Relaxed structures: Fm-3m SrS(100) on I-42d MgSiAs2(001)

2 cells of SrS(100) on 1 of MgSiAs2(001), with [010] along [100]; the film is strained by −2.1% and −2.1% in the plane and +0.9% along its normal. The learned potential PET-MAD placed the film on the substrate, for up to three pairs of terminations. DFT then relaxed up to 6 Å on each side of the interface, with the rest of the substrate held and the rest of the film rigid, and the same atoms of each slab alone.

The interface (18 As, 9 Mg, 12 S, 9 Si and 12 Sr atoms), relaxed in r2SCAN+rVV10:
60
Lattice="5.9008 0 0 0 5.9008 0 0 0 56" pbc="T T F"
As 1.147 3.676 7.44
Mg 0.344 5.646 8.86
Si 2.47 3.303 9.138
As 4.202 4.504 10.202
As 1.698 1.444 10.298
Mg 5.837 2.935 11.552
Si 2.97 0.004 11.669
As 1.448 4.613 12.926
As 4.425 1.275 12.984
Si 0 0 14.286
Mg 2.95 2.95 14.286
As 1.262 1.475 15.619
As 4.638 4.426 15.619
Mg 2.95 0 16.953
Si 0 2.95 16.953
As 4.426 1.688 18.287
As 1.475 4.213 18.287
Mg 0 0 19.62
Si 2.95 2.95 19.62
As 1.688 1.475 20.954
As 4.213 4.426 20.954
Si 2.95 0 22.288
Mg 0 2.95 22.288
As 4.426 1.262 23.621
As 1.475 4.638 23.621
Si 0 0 24.955
Mg 2.95 2.95 24.955
As 1.285 1.473 26.305
As 4.616 4.42 26.26
Si 5.891 2.983 27.598
Mg 2.872 5.771 27.668
As 4.589 1.449 28.87
As 1.456 4.108 29.083
Si 2.453 2.135 29.969
Mg 0.485 0.325 30.579
As 4.349 2.633 31.183
S 0.668 0.158 33.156
Sr 3.608 0.287 33.332
Sr 0.627 3.148 33.36
S 3.539 3.265 33.704
Sr 0.647 0.216 36.405
S 3.598 0.247 36.422
S 0.635 3.166 36.424
Sr 3.591 3.19 36.523
S 0.641 0.232 39.473
Sr 3.591 0.232 39.473
Sr 0.641 3.182 39.473
S 3.591 3.182 39.473
Sr 0.641 0.232 42.512
S 3.591 0.232 42.512
S 0.641 3.182 42.512
Sr 3.591 3.182 42.512
S 0.645 0.236 45.535
S 3.596 3.186 45.535
Sr 3.595 0.234 45.553
Sr 0.645 3.184 45.553
Sr 0.645 0.233 48.516
Sr 3.595 3.183 48.516
S 3.596 0.234 48.56
S 0.645 3.185 48.56

The strained slab of Fm-3m SrS(100) alone (12 S and 12 Sr atoms), relaxed in r2SCAN+rVV10:
24
Lattice="5.9008 0 0 0 5.9008 0 0 0 28.8" pbc="T T F"
S 0.638 0.238 6.83
S 3.589 3.188 6.832
Sr 3.588 0.237 6.876
Sr 0.638 3.187 6.877
Sr 0.636 0.236 9.841
Sr 3.586 3.188 9.843
S 3.586 0.238 9.86
S 0.636 3.188 9.861
S 0.635 0.236 12.883
Sr 3.585 0.236 12.883
Sr 0.635 3.186 12.883
S 3.585 3.186 12.883
Sr 0.635 0.236 15.922
S 3.585 0.236 15.922
S 0.635 3.186 15.922
Sr 3.585 3.186 15.922
S 0.639 0.24 18.945
S 3.59 3.19 18.945
Sr 3.59 0.238 18.962
Sr 0.639 3.188 18.962
Sr 0.639 0.237 21.926
Sr 3.59 3.187 21.926
S 3.59 0.238 21.97
S 0.64 3.189 21.97
